Relaxed structures: Fd-3m YRh2(100) on Pa-3 PdAs2(100)

5 cells of YRh2(100) on 4 of PdAs2(100), with [031] along [010]; the film is strained by +1.6% and +1.6% in the plane and −2.0% along its normal. The learned potential PET-MAD placed the film on the substrate, for up to three pairs of terminations. DFT then relaxed up to 6 Å on each side of the interface, with the rest of the substrate held and the rest of the film rigid, and the same atoms of each slab alone.

The interface (64 As, 32 Pd, 70 Rh and 35 Y atoms), relaxed in r2SCAN+rVV10:
201
Lattice="12.0201 0 0 0 12.0201 0 0 0 38.4" pbc="T T F"
As 5.234 0.868 7.404
As 11.244 0.868 7.404
As 3.777 3.872 7.402
As 9.787 3.872 7.402
As 5.234 6.878 7.404
As 11.244 6.878 7.404
As 3.777 9.882 7.402
As 9.787 9.882 7.402
Pd 3.049 0.061 8.156
Pd 9.059 0.061 8.156
Pd 5.965 3.07 8.155
Pd 11.975 3.07 8.155
Pd 3.049 6.071 8.156
Pd 9.059 6.071 8.156
Pd 5.965 9.08 8.155
Pd 11.975 9.08 8.155
As 2.318 2.389 8.63
As 8.328 2.389 8.63
As 0.685 5.396 8.629
As 6.695 5.396 8.629
As 2.318 8.399 8.63
As 8.328 8.399 8.63
As 0.685 11.406 8.629
As 6.695 11.406 8.629
As 5.302 2.295 10.386
As 11.312 2.295 10.386
As 3.713 5.301 10.389
As 9.723 5.301 10.389
As 5.302 8.305 10.386
As 11.312 8.305 10.386
As 3.713 11.311 10.389
As 9.723 11.311 10.389
Pd 2.995 2.997 11.057
Pd 9.005 2.997 11.057
Pd 0.011 6.003 11.06
Pd 6.021 6.003 11.06
Pd 2.995 9.007 11.057
Pd 9.005 9.007 11.057
Pd 0.011 12.013 11.06
Pd 6.021 12.013 11.06
As 2.297 0.705 11.742
As 8.307 0.705 11.742
As 0.71 3.709 11.74
As 6.72 3.709 11.74
As 2.297 6.715 11.742
As 8.307 6.715 11.742
As 0.71 9.719 11.74
As 6.72 9.719 11.74
As 5.315 0.691 13.339
As 3.722 9.711 13.333
As 9.737 9.716 13.343
As 11.324 0.719 13.381
As 3.663 3.663 13.392
As 9.702 3.689 13.418
As 11.338 6.646 13.402
As 5.319 6.666 13.393
Pd 6.003 2.987 14.019
Pd 2.997 5.96 14.032
Pd 9.004 5.98 14.038
Pd 0.005 8.975 14.032
Pd 6.01 8.979 14.037
Pd 3.014 12.017 14.03
Pd 9.025 12.014 14.039
Pd 12.009 3.009 14.117
As 2.307 8.262 14.604
As 8.322 8.263 14.616
As 0.681 11.296 14.707
As 6.711 11.296 14.683
As 2.269 2.279 14.806
As 8.325 2.283 14.786
As 0.678 5.263 14.845
As 6.716 5.275 14.793
As 5.226 2.223 16.264
As 3.742 11.331 16.318
As 3.631 5.285 16.398
As 5.323 8.301 16.409
As 11.348 8.28 16.395
As 9.703 11.343 16.388
Pd 9.068 8.995 16.818
Pd 3.047 9.057 16.786
As 11.27 2.404 16.893
Pd 6.041 0.02 16.953
As 9.739 5.273 17.02
Pd 11.982 12.018 16.986
Pd 5.854 6.007 17.14
Pd 3.057 3.022 17.159
Pd 8.912 2.969 17.161
Pd 12.005 6.073 17.177
As 2.245 0.718 17.628
As 6.535 3.629 17.622
As 2.27 6.917 17.621
As 6.91 9.81 17.584
As 0.846 9.753 17.673
As 8.296 0.72 17.924
As 8.013 6.959 17.852
Rh 10.996 3.995 18.84
As 1.486 4.014 18.904
Rh 0.305 1.725 19.124
Rh 6.259 1.707 19.27
Rh 4.923 4.105 19.325
Rh 9.838 6.411 19.33
Rh 3.894 6.539 19.34
Rh 2.392 8.803 19.405
Rh 8.37 8.789 19.429
Rh 1.394 11.311 19.428
Rh 7.288 11.229 19.505
Y 10.385 11.198 19.666
Y 8.084 4.071 19.98
Y 5.437 8.785 19.989
Y 3.337 1.672 20.064
Y 0.659 6.673 20.053
Rh 10.344 2.248 20.988
Rh 3.037 4.735 21.013
Rh 7.96 1.108 21.126
Rh 0.683 3.47 21.115
Rh 10.313 8.294 21.124
Rh 5.474 11.906 21.149
Rh 5.555 5.774 21.215
Rh 7.952 6.961 21.174
Rh 0.651 9.515 21.189
Rh 3.117 10.651 21.184
Y 0.655 0.523 21.908
Y 5.616 2.912 21.967
Y 10.396 5.212 21.953
Y 3.128 7.653 22.039
Y 7.978 10.08 22.01
Rh 3.716 0.482 22.939
Rh 9.78 0.461 22.871
Rh 2.528 2.87 22.892
Rh 8.597 2.904 22.898
Rh 1.285 5.287 22.92
Rh 6.145 7.68 22.919
Rh 4.964 10.053 22.912
Rh 10.884 10.103 22.922
Rh 7.371 5.246 22.964
Rh 0.094 7.678 22.957
Y 6.741 0.478 23.797
Y 11.524 2.845 23.844
Y 4.315 5.239 23.823
Y 9.155 7.641 23.815
Y 1.903 10.116 23.805
Rh 1.923 1.064 24.76
Rh 4.325 2.265 24.759
Rh 6.731 3.468 24.76
Rh 9.133 4.67 24.759
Rh 11.539 5.872 24.76
Rh 1.921 7.074 24.759
Rh 4.327 8.276 24.76
Rh 6.729 9.477 24.759
Rh 9.135 10.68 24.76
Rh 11.537 11.882 24.759
Y 9.134 1.665 25.677
Y 1.922 4.069 25.677
Y 6.73 6.473 25.677
Y 11.538 8.877 25.677
Y 4.326 11.281 25.677
Rh 6.139 1.649 26.603
Rh 0.115 1.674 26.606
Rh 4.923 4.078 26.606
Rh 10.947 4.053 26.603
Rh 3.735 6.457 26.603
Rh 9.731 6.482 26.606
Rh 2.519 8.886 26.606
Rh 8.543 8.861 26.603
Rh 1.331 11.265 26.603
Rh 7.327 11.29 26.606
Y 3.123 1.664 27.475
Y 7.931 4.068 27.475
Y 0.719 6.472 27.475
Y 5.527 8.876 27.475
Y 10.335 11.28 27.475
Rh 7.938 1.062 28.495
Rh 10.322 2.258 28.486
Rh 0.726 3.467 28.495
Rh 3.11 4.662 28.486
Rh 5.534 5.87 28.495
Rh 7.918 7.066 28.486
Rh 10.342 8.274 28.495
Rh 0.706 9.47 28.486
Rh 3.13 10.678 28.495
Rh 5.513 11.874 28.486
Y 0.718 0.459 29.186
Y 5.526 2.863 29.186
Y 10.334 5.267 29.186
Y 3.122 7.671 29.186
Y 7.93 10.075 29.186
Rh 9.778 0.385 30.232
Rh 3.691 0.529 30.238
Rh 2.567 2.789 30.232
Rh 8.499 2.933 30.238
Rh 7.375 5.193 30.232
Rh 1.287 5.337 30.238
Rh 0.163 7.597 30.232
Rh 6.095 7.741 30.238
Rh 4.971 10.001 30.232
Rh 10.903 10.145 30.238
Y 6.726 0.462 31
Y 11.534 2.866 31
Y 4.322 5.27 31
Y 9.13 7.674 31
Y 1.919 10.078 31

The strained slab of Fd-3m YRh2(100) alone (70 Rh and 35 Y atoms), relaxed in r2SCAN+rVV10:
105
Lattice="12.0201 0 0 0 12.0201 0 0 0 25.6" pbc="T T F"
Rh 0.14 1.621 7.016
Rh 6.131 1.695 7.015
Rh 4.948 4.024 7.016
Rh 10.939 4.099 7.016
Rh 9.756 6.429 7.016
Rh 3.727 6.503 7.016
Rh 2.544 8.833 7.016
Rh 8.534 8.907 7.015
Rh 7.352 11.237 7.016
Rh 1.323 11.311 7.016
Y 3.134 1.659 7.583
Y 7.942 4.062 7.583
Y 0.727 6.472 7.583
Y 5.539 8.869 7.583
Y 10.345 11.277 7.583
Rh 7.958 1.063 8.726
Rh 10.331 2.255 8.726
Rh 0.746 3.467 8.726
Rh 3.119 4.659 8.726
Rh 5.554 5.871 8.726
Rh 7.927 7.063 8.726
Rh 10.362 8.275 8.726
Rh 0.715 9.468 8.726
Rh 3.15 10.679 8.726
Rh 5.523 11.871 8.726
Y 0.731 0.457 9.525
Y 5.538 2.86 9.524
Y 10.347 5.264 9.525
Y 3.135 7.668 9.524
Y 7.943 10.072 9.525
Rh 9.772 0.413 10.474
Rh 3.711 0.497 10.477
Rh 2.56 2.817 10.474
Rh 8.519 2.901 10.477
Rh 7.369 5.221 10.474
Rh 1.307 5.305 10.477
Rh 0.156 7.625 10.474
Rh 6.115 7.709 10.477
Rh 4.965 10.029 10.473
Rh 10.923 10.113 10.477
Y 6.741 0.457 11.382
Y 11.55 2.861 11.382
Y 4.337 5.265 11.382
Y 9.145 7.669 11.382
Y 1.933 10.072 11.382
Rh 1.933 1.059 12.346
Rh 4.335 2.261 12.345
Rh 6.741 3.463 12.346
Rh 9.143 4.665 12.345
Rh 11.549 5.867 12.346
Rh 1.931 7.069 12.345
Rh 4.337 8.271 12.346
Rh 6.739 9.473 12.345
Rh 9.145 10.675 12.346
Rh 11.547 11.877 12.345
Y 9.145 1.66 13.262
Y 1.933 4.064 13.262
Y 6.74 6.468 13.262
Y 11.549 8.872 13.262
Y 4.337 11.276 13.262
Rh 6.149 1.644 14.189
Rh 0.125 1.669 14.192
Rh 10.957 4.048 14.189
Rh 4.933 4.074 14.192
Rh 3.745 6.452 14.189
Rh 9.741 6.478 14.192
Rh 2.529 8.882 14.192
Rh 8.553 8.856 14.189
Rh 1.341 11.26 14.189
Rh 7.337 11.286 14.192
Y 3.133 1.66 15.061
Y 7.941 4.064 15.061
Y 0.729 6.468 15.061
Y 5.537 8.872 15.061
Y 10.345 11.276 15.061
Rh 7.948 1.058 16.081
Rh 10.332 2.253 16.072
Rh 0.736 3.462 16.081
Rh 3.12 4.657 16.072
Rh 5.544 5.866 16.081
Rh 7.928 7.061 16.072
Rh 10.352 8.27 16.081
Rh 0.716 9.465 16.072
Rh 3.14 10.674 16.081
Rh 5.524 11.869 16.072
Y 0.728 0.455 16.771
Y 5.536 2.859 16.771
Y 10.344 5.263 16.771
Y 3.132 7.667 16.771
Y 7.94 10.071 16.771
Rh 9.789 0.38 17.817
Rh 3.701 0.525 17.824
Rh 2.577 2.784 17.817
Rh 8.509 2.929 17.824
Rh 7.385 5.188 17.817
Rh 1.297 5.333 17.824
Rh 0.173 7.592 17.817
Rh 6.105 7.737 17.824
Rh 4.981 9.996 17.817
Rh 10.913 10.141 17.824
Y 6.737 0.457 18.586
Y 11.545 2.861 18.586
Y 4.333 5.265 18.586
Y 9.141 7.669 18.586
Y 1.929 10.073 18.586

The interface (64 As, 32 Pd, 70 Rh and 35 Y atoms), relaxed in r2SCAN+rVV10:
201
Lattice="12.0201 0 0 0 12.0201 0 0 0 38.4" pbc="T T F"
As 5.234 0.868 7.501
As 11.244 0.868 7.501
As 3.777 3.872 7.499
As 9.787 3.872 7.499
As 5.234 6.878 7.501
As 11.244 6.878 7.501
As 3.777 9.882 7.499
As 9.787 9.882 7.499
Pd 3.049 0.061 8.253
Pd 9.059 0.061 8.253
Pd 5.965 3.07 8.252
Pd 11.975 3.07 8.252
Pd 3.049 6.071 8.253
Pd 9.059 6.071 8.253
Pd 5.965 9.08 8.252
Pd 11.975 9.08 8.252
As 2.318 2.389 8.726
As 8.328 2.389 8.726
As 0.685 5.396 8.726
As 6.695 5.396 8.726
As 2.318 8.399 8.726
As 8.328 8.399 8.726
As 0.685 11.406 8.726
As 6.695 11.406 8.726
As 5.302 2.295 10.483
As 11.312 2.295 10.483
As 3.713 5.301 10.486
As 9.723 5.301 10.486
As 5.302 8.305 10.483
As 11.312 8.305 10.483
As 3.713 11.311 10.486
As 9.723 11.311 10.486
Pd 2.995 2.997 11.155
Pd 9.005 2.997 11.155
Pd 0.011 6.003 11.157
Pd 6.021 6.003 11.157
Pd 2.995 9.007 11.155
Pd 9.005 9.007 11.155
Pd 0.011 12.013 11.157
Pd 6.021 12.013 11.157
As 2.297 0.705 11.839
As 8.307 0.705 11.839
As 0.71 3.709 11.837
As 6.72 3.709 11.837
As 2.297 6.715 11.839
As 8.307 6.715 11.839
As 0.71 9.719 11.837
As 6.72 9.719 11.837
As 9.693 3.701 13.435
As 5.326 0.644 13.454
As 11.344 0.687 13.471
As 3.686 3.691 13.462
As 5.331 6.669 13.474
As 11.37 6.71 13.492
As 3.726 9.676 13.453
As 9.713 9.672 13.463
Pd 6.003 2.952 14.108
Pd 11.992 3.032 14.143
Pd 9.036 6.003 14.122
Pd 3.005 12.002 14.124
Pd 9.043 11.965 14.12
Pd 3.002 6.003 14.167
Pd 0.026 9.037 14.17
Pd 6.049 8.954 14.16
As 8.284 2.222 14.692
As 2.263 2.276 14.769
As 6.737 5.236 14.79
As 6.732 11.241 14.797
As 0.709 5.333 14.943
As 2.355 8.307 14.861
As 8.358 8.273 14.882
As 0.694 11.353 14.919
As 11.154 2.346 16.424
As 9.778 5.289 16.416
As 3.722 11.421 16.404
As 5.368 2.299 16.515
As 3.676 5.351 16.528
As 11.424 8.415 16.488
As 9.748 11.274 16.503
As 5.459 8.255 16.568
Pd 3.065 2.994 16.96
Pd 8.818 3.06 16.968
Pd 6.003 5.799 17.073
Pd 3.185 9.097 17.067
Pd 6.043 11.993 17.057
Pd 9.03 9.013 17.206
Pd 11.975 0.179 17.274
Pd 12.008 6.125 17.329
As 8.237 0.665 17.72
As 1.154 10.166 17.941
As 8.648 6.653 17.97
As 0.212 3.753 18.05
As 6.609 3.624 18.225
As 2.077 1.183 18.319
As 2.197 7.175 18.316
As 6.83 9.946 18.443
Y 2.578 4.531 19.231
Y 11.172 8.711 19.24
Y 4.167 11.313 19.154
Y 6.34 7.259 19.332
Y 9.692 2.32 19.439
Rh 2.301 9.126 19.885
Rh 7.438 11.913 19.878
Rh 0.411 2.097 19.953
Rh 11.136 4.638 20.03
Rh 5.21 4.655 20.017
Rh 1.274 11.594 20.027
Rh 8.56 9.306 20.098
Rh 6.248 2.192 20.199
Rh 9.613 6.693 20.168
Rh 3.695 6.951 20.318
Y 10.425 11.532 20.949
Y 7.92 4.618 21.04
Y 3.304 1.914 21.073
Y 0.851 6.701 21.135
Y 5.603 9.439 21.311
Rh 5.649 0.231 21.875
Rh 8.078 1.422 21.921
Rh 0.899 3.829 21.877
Rh 0.754 9.788 21.914
Rh 3.141 10.988 21.884
Rh 10.503 2.722 21.984
Rh 3.327 4.954 21.976
Rh 5.589 6.348 22.027
Rh 7.969 7.532 22.005
Rh 10.399 8.575 21.982
Y 0.767 0.815 22.811
Y 5.641 3.245 22.846
Y 10.406 5.63 22.939
Y 3.169 8.072 22.903
Y 8.1 10.516 22.866
Rh 3.792 0.83 23.735
Rh 9.866 0.839 23.733
Rh 8.617 3.259 23.739
Rh 2.593 3.195 23.757
Rh 1.423 5.614 23.772
Rh 7.421 5.662 23.793
Rh 0.208 8.032 23.785
Rh 6.237 8.08 23.842
Rh 11.026 10.442 23.758
Rh 4.988 10.481 23.815
Y 6.821 0.837 24.694
Y 11.629 3.241 24.694
Y 4.416 5.645 24.694
Y 9.225 8.049 24.694
Y 2.012 10.453 24.694
Rh 11.628 0.235 25.611
Rh 2.013 1.438 25.612
Rh 4.416 2.639 25.611
Rh 6.821 3.842 25.612
Rh 9.224 5.043 25.611
Rh 11.629 6.246 25.612
Rh 2.012 7.447 25.611
Rh 4.417 8.65 25.612
Rh 6.82 9.851 25.611
Rh 9.225 11.054 25.612
Y 9.225 2.037 26.563
Y 2.013 4.441 26.563
Y 6.821 6.845 26.563
Y 11.629 9.249 26.563
Y 4.417 11.653 26.563
Rh 0.227 2.003 27.47
Rh 6.208 2.06 27.462
Rh 5.035 4.407 27.47
Rh 11.016 4.464 27.462
Rh 9.842 6.811 27.47
Rh 3.804 6.868 27.462
Rh 2.631 9.215 27.47
Rh 8.612 9.272 27.462
Rh 7.439 11.619 27.47
Rh 1.4 11.676 27.462
Y 3.214 2.036 28.382
Y 8.022 4.44 28.382
Y 0.81 6.844 28.382
Y 5.618 9.248 28.382
Y 10.426 11.652 28.382
Rh 5.639 0.243 29.261
Rh 7.992 1.422 29.27
Rh 10.447 2.647 29.261
Rh 0.78 3.826 29.27
Rh 3.235 5.051 29.261
Rh 5.588 6.23 29.27
Rh 8.043 7.455 29.261
Rh 10.396 8.634 29.27
Rh 0.831 9.859 29.261
Rh 3.184 11.038 29.27
Y 0.808 0.835 30.324
Y 5.616 3.239 30.324
Y 10.424 5.643 30.324
Y 3.212 8.047 30.324
Y 8.02 10.451 30.324
Rh 9.854 0.779 30.933
Rh 3.794 0.88 30.936
Rh 2.642 3.183 30.933
Rh 8.602 3.284 30.936
Rh 7.45 5.587 30.933
Rh 1.39 5.688 30.936
Rh 0.238 7.991 30.933
Rh 6.198 8.092 30.936
Rh 5.046 10.395 30.933
Rh 11.006 10.496 30.936

The strained slab of Fd-3m YRh2(100) alone (70 Rh and 35 Y atoms), relaxed in r2SCAN+rVV10:
105
Lattice="12.0201 0 0 0 12.0201 0 0 0 25.6" pbc="T T F"
Y 1.393 4.109 6.947
Y 0.147 9.497 6.977
Y 9.349 2.063 7.059
Y 6.835 6.853 7.052
Y 4.371 11.563 7.065
Rh 0.167 1.859 7.858
Rh 6.186 2.056 7.883
Rh 5.158 4.385 7.887
Rh 10.893 4.492 7.864
Rh 9.777 6.745 7.874
Rh 3.903 6.907 7.875
Rh 2.727 9.136 7.867
Rh 8.502 9.26 7.889
Rh 7.432 11.563 7.888
Rh 1.456 11.746 7.863
Y 0.828 6.814 8.844
Y 3.25 2.074 8.865
Y 7.995 4.43 8.902
Y 5.647 9.205 8.929
Y 10.397 11.565 8.887
Rh 3.22 5.026 9.535
Rh 10.448 8.62 9.538
Rh 5.63 0.219 9.647
Rh 8.024 1.405 9.618
Rh 0.796 3.801 9.629
Rh 0.846 9.838 9.648
Rh 10.409 2.597 9.669
Rh 5.629 6.214 9.683
Rh 8.041 7.424 9.687
Rh 3.249 11.037 9.655
Y 0.817 0.811 10.606
Y 5.63 3.222 10.611
Y 10.433 5.62 10.603
Y 3.22 8.01 10.608
Y 8.017 10.415 10.617
Rh 3.818 0.818 11.495
Rh 9.822 0.794 11.497
Rh 2.623 3.223 11.477
Rh 8.628 3.202 11.511
Rh 1.417 5.618 11.468
Rh 7.436 5.607 11.517
Rh 0.212 8.014 11.471
Rh 6.221 8.023 11.521
Rh 5.018 10.43 11.515
Rh 11.028 10.411 11.485
Y 6.825 0.807 12.418
Y 11.633 3.211 12.418
Y 4.421 5.615 12.418
Y 9.229 8.019 12.418
Y 2.017 10.423 12.418
Rh 11.632 0.206 13.334
Rh 2.017 1.409 13.335
Rh 4.42 2.61 13.334
Rh 6.825 3.813 13.335
Rh 9.228 5.014 13.334
Rh 11.633 6.217 13.335
Rh 2.016 7.418 13.334
Rh 4.421 8.621 13.335
Rh 6.824 9.822 13.334
Rh 9.229 11.025 13.335
Y 9.229 2.007 14.286
Y 2.017 4.411 14.286
Y 6.825 6.815 14.286
Y 11.633 9.22 14.286
Y 4.421 11.623 14.286
Rh 0.231 1.974 15.193
Rh 6.212 2.031 15.184
Rh 5.039 4.378 15.193
Rh 11.02 4.435 15.184
Rh 3.808 6.839 15.184
Rh 9.847 6.782 15.193
Rh 2.635 9.186 15.193
Rh 8.616 9.243 15.184
Rh 1.404 11.647 15.184
Rh 7.443 11.59 15.193
Y 3.218 2.006 16.105
Y 8.026 4.41 16.105
Y 0.814 6.814 16.105
Y 5.622 9.218 16.105
Y 10.43 11.623 16.105
Rh 5.643 0.213 16.984
Rh 7.997 1.393 16.994
Rh 10.451 2.618 16.984
Rh 0.784 3.797 16.994
Rh 3.239 5.021 16.984
Rh 5.593 6.201 16.994
Rh 8.047 7.426 16.984
Rh 10.4 8.605 16.994
Rh 0.835 9.829 16.984
Rh 3.188 11.009 16.994
Y 0.812 0.806 18.047
Y 5.62 3.21 18.047
Y 10.428 5.614 18.047
Y 3.216 8.018 18.047
Y 8.024 10.422 18.047
Rh 9.858 0.75 18.657
Rh 3.798 0.851 18.66
Rh 2.646 3.154 18.657
Rh 8.606 3.255 18.66
Rh 7.454 5.558 18.657
Rh 1.394 5.659 18.66
Rh 0.242 7.962 18.657
Rh 6.202 8.063 18.66
Rh 5.05 10.366 18.657
Rh 11.01 10.467 18.66

The interface (64 As, 32 Pd, 70 Rh and 35 Y atoms), relaxed in r2SCAN+rVV10:
201
Lattice="12.0201 0 0 0 12.0201 0 0 0 38.4" pbc="T T F"
As 5.234 0.868 7.319
As 11.244 0.868 7.319
As 3.777 3.872 7.317
As 9.787 3.872 7.317
As 5.234 6.878 7.319
As 11.244 6.878 7.319
As 3.777 9.882 7.317
As 9.787 9.882 7.317
Pd 3.049 0.061 8.072
Pd 9.059 0.061 8.072
Pd 5.965 3.07 8.07
Pd 11.975 3.07 8.07
Pd 3.049 6.071 8.072
Pd 9.059 6.071 8.072
Pd 5.965 9.08 8.07
Pd 11.975 9.08 8.07
As 2.318 2.389 8.545
As 8.328 2.389 8.545
As 0.685 5.396 8.545
As 6.695 5.396 8.545
As 2.318 8.399 8.545
As 8.328 8.399 8.545
As 0.685 11.406 8.545
As 6.695 11.406 8.545
As 5.302 2.295 10.301
As 11.312 2.295 10.301
As 3.713 5.301 10.305
As 9.723 5.301 10.305
As 5.302 8.305 10.301
As 11.312 8.305 10.301
As 3.713 11.311 10.305
As 9.723 11.311 10.305
Pd 2.995 2.997 10.973
Pd 9.005 2.997 10.973
Pd 0.011 6.003 10.975
Pd 6.021 6.003 10.975
Pd 2.995 9.007 10.973
Pd 9.005 9.007 10.973
Pd 0.011 12.013 10.975
Pd 6.021 12.013 10.975
As 2.297 0.705 11.657
As 8.307 0.705 11.657
As 0.71 3.709 11.655
As 6.72 3.709 11.655
As 2.297 6.715 11.657
As 8.307 6.715 11.657
As 0.71 9.719 11.655
As 6.72 9.719 11.655
As 5.364 0.654 13.281
As 11.325 0.686 13.263
As 3.69 3.696 13.255
As 9.668 3.705 13.306
As 5.322 6.679 13.29
As 11.269 6.747 13.278
As 3.688 9.703 13.287
As 9.681 9.67 13.328
Pd 6.007 2.995 13.927
Pd 11.982 2.995 13.918
Pd 2.998 5.999 13.918
Pd 6.006 8.986 13.944
Pd 8.963 6.02 14.023
Pd 0.005 9.022 14.012
Pd 3.042 12.012 13.966
Pd 9.043 12.001 13.976
As 0.654 5.31 14.547
As 2.271 2.279 14.592
As 6.757 11.233 14.626
As 0.752 11.304 14.582
As 8.303 2.276 14.679
As 6.673 5.308 14.747
As 2.323 8.313 14.683
As 8.307 8.285 14.749
As 5.185 2.253 16.144
As 3.7 5.277 16.214
As 11.374 2.351 16.287
As 5.277 8.297 16.27
As 9.887 11.416 16.385
As 9.569 5.395 16.49
As 11.355 8.473 16.514
As 3.771 11.337 16.453
Pd 0.321 0.07 16.815
Pd 6.145 0.127 16.834
Pd 2.936 2.977 16.846
Pd 11.906 6.091 16.779
Pd 9.052 3.031 16.955
Pd 3.066 8.991 17.025
Pd 9.049 9.158 16.99
Pd 5.918 6.079 17.094
As 2.145 6.637 17.406
As 6.53 3.596 17.521
As 0.702 3.978 17.555
As 0.911 9.916 18.02
As 2.496 0.822 18.111
As 7.428 10.543 18.318
As 9.46 0.979 18.409
Rh 5.583 8.812 18.518
Rh 9.883 6.605 18.603
As 7.616 7.437 18.722
Rh 7.234 1.712 18.807
Rh 2.67 4.561 18.996
Rh 11.323 11.663 19.142
Y 5.035 11.906 19.417
Y 0.352 2.193 19.643
Y 8.03 4.586 19.564
Y 10.211 9.306 19.573
Y 3.328 7.208 19.763
Rh 3.385 2.259 20.186
Rh 8.443 11.666 20.3
Rh 10.748 4.68 20.449
Rh 1.109 9.456 20.423
Rh 2.206 11.822 20.38
Rh 6.082 6.885 20.536
Rh 11.891 7.034 20.467
Rh 9.543 2.154 20.585
Rh 4.728 4.559 20.591
Rh 7.252 9.322 20.559
Y 6.484 2.207 21.371
Y 1.671 4.735 21.407
Y 8.984 7.015 21.502
Y 4.299 9.539 21.483
Y 11.361 11.769 21.708
Rh 4.131 0.411 22.19
Rh 6.601 11.272 22.233
Rh 1.78 1.65 22.264
Rh 11.401 2.846 22.325
Rh 9.014 4.046 22.33
Rh 1.83 7.701 22.252
Rh 11.425 8.801 22.335
Rh 6.614 5.174 22.357
Rh 4.228 6.391 22.392
Rh 8.992 10.044 22.385
Y 8.908 1.046 23.238
Y 4.122 3.415 23.18
Y 11.387 5.835 23.226
Y 6.598 8.206 23.264
Y 1.842 10.613 23.27
Rh 5.933 1.028 24.116
Rh 7.212 3.383 24.145
Rh 2.344 5.87 24.142
Rh 3.604 8.235 24.146
Rh 9.604 8.192 24.146
Rh 4.801 10.648 24.113
Rh 0.018 1.034 24.176
Rh 1.205 3.42 24.153
Rh 8.399 5.788 24.19
Rh 10.805 10.58 24.236
Y 2.99 1.023 25.067
Y 10.202 3.427 25.067
Y 5.394 5.831 25.067
Y 0.586 8.235 25.067
Y 7.798 10.639 25.067
Rh 10.203 0.421 25.984
Rh 7.797 1.624 25.983
Rh 5.395 2.826 25.984
Rh 2.989 4.028 25.983
Rh 0.587 5.23 25.984
Rh 10.201 6.432 25.983
Rh 7.799 7.634 25.984
Rh 5.393 8.836 25.983
Rh 2.991 10.038 25.984
Rh 0.585 11.24 25.983
Y 0.558 2.168 26.916
Y 7.77 4.572 26.916
Y 2.962 6.976 26.916
Y 10.174 9.38 26.916
Y 5.366 11.784 26.916
Rh 3.599 2.243 27.855
Rh 9.6 2.229 27.861
Rh 4.792 4.633 27.861
Rh 10.811 4.647 27.855
Rh 12.004 7.037 27.861
Rh 6.003 7.051 27.855
Rh 7.196 9.441 27.861
Rh 1.195 9.455 27.855
Rh 2.388 11.845 27.861
Rh 8.407 11.859 27.855
Y 6.544 2.124 28.677
Y 1.736 4.528 28.677
Y 8.948 6.932 28.677
Y 4.14 9.336 28.677
Y 11.352 11.74 28.677
Rh 4.205 0.38 29.625
Rh 1.745 1.614 29.624
Rh 11.417 2.784 29.625
Rh 8.957 4.018 29.624
Rh 6.609 5.188 29.625
Rh 4.149 6.422 29.624
Rh 1.801 7.592 29.625
Rh 11.361 8.826 29.624
Rh 9.013 9.996 29.625
Rh 6.553 11.23 29.624
Y 8.984 0.994 30.559
Y 4.176 3.398 30.559
Y 11.388 5.802 30.559
Y 6.58 8.206 30.559
Y 1.772 10.61 30.559
Rh 11.841 0.677 31.104
Rh 7.033 3.081 31.104
Rh 2.224 5.485 31.104
Rh 9.437 7.889 31.104
Rh 4.629 10.293 31.104

The strained slab of Fd-3m YRh2(100) alone (70 Rh and 35 Y atoms), relaxed in r2SCAN+rVV10:
105
Lattice="12.0201 0 0 0 12.0201 0 0 0 25.6" pbc="T T F"
Rh 7.455 1.805 6.757
Rh 2.647 4.211 6.756
Rh 9.859 6.614 6.757
Rh 5.052 9.018 6.757
Rh 0.243 11.423 6.757
Y 0.547 2.245 7.289
Y 7.757 4.651 7.288
Y 2.953 7.054 7.289
Y 10.163 9.457 7.288
Y 5.355 11.863 7.288
Rh 9.536 2.221 8.276
Rh 3.562 2.283 8.265
Rh 4.729 4.624 8.275
Rh 10.773 4.687 8.265
Rh 11.94 7.029 8.276
Rh 5.967 7.091 8.265
Rh 7.133 9.433 8.275
Rh 1.157 9.496 8.265
Rh 2.324 11.837 8.275
Rh 8.37 11.899 8.265
Y 6.481 2.282 9.158
Y 1.672 4.686 9.157
Y 8.885 7.089 9.158
Y 4.077 9.495 9.157
Y 11.288 11.897 9.157
Rh 4.215 0.415 10.003
Rh 1.79 1.638 10.047
Rh 11.427 2.818 10.003
Rh 9.002 4.042 10.047
Rh 6.619 5.222 10.004
Rh 4.194 6.446 10.047
Rh 1.811 7.627 10.002
Rh 11.406 8.85 10.047
Rh 9.023 10.03 10.004
Rh 6.597 11.254 10.046
Y 8.944 1.058 10.953
Y 4.136 3.463 10.953
Y 11.348 5.867 10.953
Y 6.54 8.271 10.952
Y 1.732 10.675 10.953
Rh 5.982 1.022 11.905
Rh 11.994 1.027 11.879
Rh 1.174 3.426 11.905
Rh 7.186 3.431 11.879
Rh 2.378 5.835 11.878
Rh 8.386 5.83 11.905
Rh 3.578 8.234 11.904
Rh 9.59 8.239 11.879
Rh 4.782 10.643 11.879
Rh 10.79 10.638 11.905
Y 2.985 1.039 12.796
Y 10.197 3.443 12.796
Y 5.389 5.847 12.796
Y 0.581 8.251 12.796
Y 7.793 10.655 12.796
Rh 10.198 0.438 13.713
Rh 7.792 1.64 13.713
Rh 5.39 2.842 13.713
Rh 2.984 4.044 13.713
Rh 0.582 5.246 13.713
Rh 10.196 6.448 13.713
Rh 7.794 7.65 13.713
Rh 5.388 8.852 13.713
Rh 2.986 10.054 13.713
Rh 0.58 11.256 13.713
Y 0.553 2.184 14.645
Y 7.765 4.588 14.645
Y 2.957 6.992 14.645
Y 10.169 9.396 14.645
Y 5.361 11.8 14.645
Rh 9.595 2.245 15.59
Rh 3.594 2.259 15.584
Rh 4.787 4.649 15.59
Rh 10.806 4.663 15.584
Rh 5.998 7.067 15.584
Rh 11.999 7.053 15.59
Rh 1.19 9.471 15.584
Rh 7.191 9.457 15.59
Rh 2.383 11.861 15.59
Rh 8.402 11.875 15.584
Y 6.539 2.14 16.406
Y 1.731 4.544 16.406
Y 8.943 6.948 16.406
Y 4.135 9.352 16.406
Y 11.347 11.756 16.406
Rh 4.2 0.396 17.355
Rh 1.74 1.63 17.353
Rh 11.412 2.8 17.355
Rh 8.952 4.034 17.353
Rh 6.604 5.204 17.355
Rh 4.144 6.438 17.353
Rh 1.796 7.608 17.355
Rh 11.356 8.842 17.353
Rh 9.008 10.012 17.355
Rh 6.548 11.246 17.353
Y 8.979 1.01 18.288
Y 4.171 3.414 18.288
Y 11.383 5.818 18.288
Y 6.575 8.222 18.288
Y 1.767 10.626 18.288
Rh 11.836 0.693 18.833
Rh 7.028 3.097 18.833
Rh 2.22 5.502 18.833
Rh 9.432 7.906 18.833
Rh 4.624 10.309 18.833
